Relaxed surfaces of Sr3WN4 (Pmn21)

Miller indices refer to the conventional cell with roughly a = 7.9 Å, b = 6.9 Å, c = 5.7 Å. A slab's termination, or an adsorbate's site, needn't be the most stable one. Unless it was free, the lattice is the bulk crystal's, which may come from another functional.

A (110) slab (16 N, 12 Sr and 4 W atoms), relaxed in r2SCAN:
32
Lattice="5.6929 0 0 0 10.4943 0 0 0 24.6864" pbc="T T F"
Sr 5.691 9.679 7.869
Sr 2.835 7.471 8.005
N 2.506 9.91 8.156
N 5.324 7.272 8.4
Sr 5.682 3.062 8.795
N 2.325 2.445 9.193
N 4.864 0.865 9.337
W 3.001 0.716 9.445
N 2.026 6.601 10.024
W 0.175 6.645 10.094
N 5.369 4.854 10.503
Sr 2.826 4.428 10.687
N 2.663 0.084 11.194
N 5.467 7.879 11.469
Sr 0.019 10.46 11.454
Sr 2.847 8.091 11.751
Sr 0 3.932 12.936
Sr 2.866 1.563 13.233
N 2.621 4.144 13.217
N 5.51 1.445 13.492
Sr 5.673 7.595 13.999
N 2.522 7.169 14.183
W 3.022 5.378 14.592
N 4.873 5.421 14.662
W 0.155 0.812 15.242
N 2.018 0.663 15.349
N 5.172 9.578 15.493
Sr 2.836 8.961 15.891
N 2.478 4.751 16.287
N 5.352 2.113 16.531
Sr 5.681 4.551 16.682
Sr 2.845 2.344 16.817

A (010) slab (16 N, 12 Sr and 4 W atoms), relaxed in r2SCAN:
32
Lattice="5.6929 0 0 0 7.92 0 0 0 26.7686" pbc="T T F"
Sr 2.855 1.997 7.76
Sr 2.855 5.923 7.76
N 5.301 2.36 7.974
N 5.301 5.56 7.974
N 2.025 3.96 8.718
W 0.148 3.96 8.794
Sr 5.667 0 8.939
N 2.609 0 9.267
N 5.434 3.96 10.645
Sr 2.838 3.96 10.973
W 3.024 0 11.139
N 4.861 0 11.206
N 2.525 1.589 12.034
N 2.525 6.331 12.034
Sr 5.681 2.022 12.197
Sr 5.681 5.898 12.197
Sr 2.835 1.938 14.571
Sr 2.835 5.982 14.571
N 5.372 2.371 14.735
N 5.372 5.549 14.735
W 0.178 3.96 15.629
N 2.015 3.96 15.563
Sr 5.684 0 15.796
N 2.588 0 16.123
N 5.455 3.96 17.501
Sr 2.821 3.96 17.829
W 2.994 0 17.975
N 4.872 0 18.05
N 2.455 1.6 18.795
N 2.455 6.32 18.795
Sr 0.009 1.963 19.009
Sr 0.009 5.957 19.009

A (120) slab (32 N, 24 Sr and 8 W atoms), relaxed in r2SCAN:
64
Lattice="5.6929 0 0 0 17.2717 0 0 0 29.0258" pbc="T T F"
Sr 2.838 4.714 7.743
N 5.3 4.445 8.122
Sr 5.688 6.873 8.245
N 2.513 6.984 8.578
Sr 2.872 1.123 9.371
N 2.034 3.304 9.445
N 5.322 1.534 9.454
W 0.165 3.332 9.535
W 2.986 7.868 10.179
N 4.851 8.035 10.15
Sr 5.662 10.297 10.163
N 2.313 9.603 10.337
Sr 2.859 14.591 10.931
Sr 5.68 16.912 11.14
N 5.47 4.118 11.217
N 5.345 14.3 11.188
Sr 2.843 4.224 11.522
N 2.612 17.035 11.457
N 2.611 6.792 11.702
Sr 0 6.536 11.911
Sr 2.813 10.874 12.438
N 5.367 11.334 12.384
W 0.164 13.158 12.593
N 2.021 13.153 12.568
W 3.039 0.501 13.178
N 4.877 0.54 13.213
N 2.534 2.314 13.39
Sr 5.679 2.812 13.364
Sr 2.848 7.373 14.155
N 5.394 13.835 14.294
N 5.412 7.028 14.423
Sr 5.676 9.67 14.358
N 2.565 16.62 14.603
N 2.548 9.813 14.732
Sr 2.83 13.978 14.668
Sr 0.002 16.275 14.87
N 5.38 4.062 15.636
Sr 2.833 3.564 15.662
N 2.03 5.837 15.812
W 0.192 5.875 15.848
W 3.01 10.49 16.432
N 4.867 10.495 16.457
N 2.521 12.314 16.642
Sr 5.66 12.774 16.588
Sr 2.847 17.112 17.115
N 5.458 16.856 17.324
Sr 5.689 2.152 17.504
N 5.458 6.613 17.569
N 2.624 2.258 17.809
N 2.498 9.348 17.837
Sr 2.833 6.736 17.886
Sr 0.013 9.057 18.095
N 5.16 14.045 18.689
W 0.139 15.78 18.847
Sr 2.815 13.351 18.862
N 2.005 15.613 18.876
W 3.011 3.044 19.491
N 4.881 3.072 19.581
N 2.476 4.842 19.572
Sr 0.025 5.253 19.654
N 5.36 16.664 20.448
Sr 2.841 16.775 20.78
N 2.454 1.932 20.904
Sr 5.684 1.663 21.283
